Relaxed surfaces of CaAl10Ni9 (P3m1)

Miller indices refer to the conventional cell with roughly a = 4.0 Å, c = 19.2 Å. A slab's termination, or an adsorbate's site, needn't be the most stable one. Unless it was free, the lattice is the bulk crystal's, which may come from another functional.

A (0001) slab (10 Al, 1 Ca and 9 Ni atoms), relaxed in r2SCAN with the first 10 atoms held:
20
Lattice="4.0486 0 0 -2.0243 3.5062 0 0 0 31.7282" pbc="T T F"
Ni 0 2.337 11.898
Al 2.024 1.169 12.694
Ni 0 0 13.521
Al 0 2.337 14.355
Ni 2.024 1.169 15.199
Al 0 0 16.004
Ni 0 2.337 16.828
Al 2.024 1.169 17.671
Ni 0 0 18.47
Al 0 2.337 19.31
Ca 0 0 7.558
Al 0 2.337 9.476
Ni 2.024 1.169 10.252
Al 0 0 10.996
Ni 2.024 1.169 20.159
Al 0 0 20.955
Ni 0 2.337 21.783
Al 2.024 1.169 22.697
Ni 0 0 23.37
Al 0 2.337 24.215
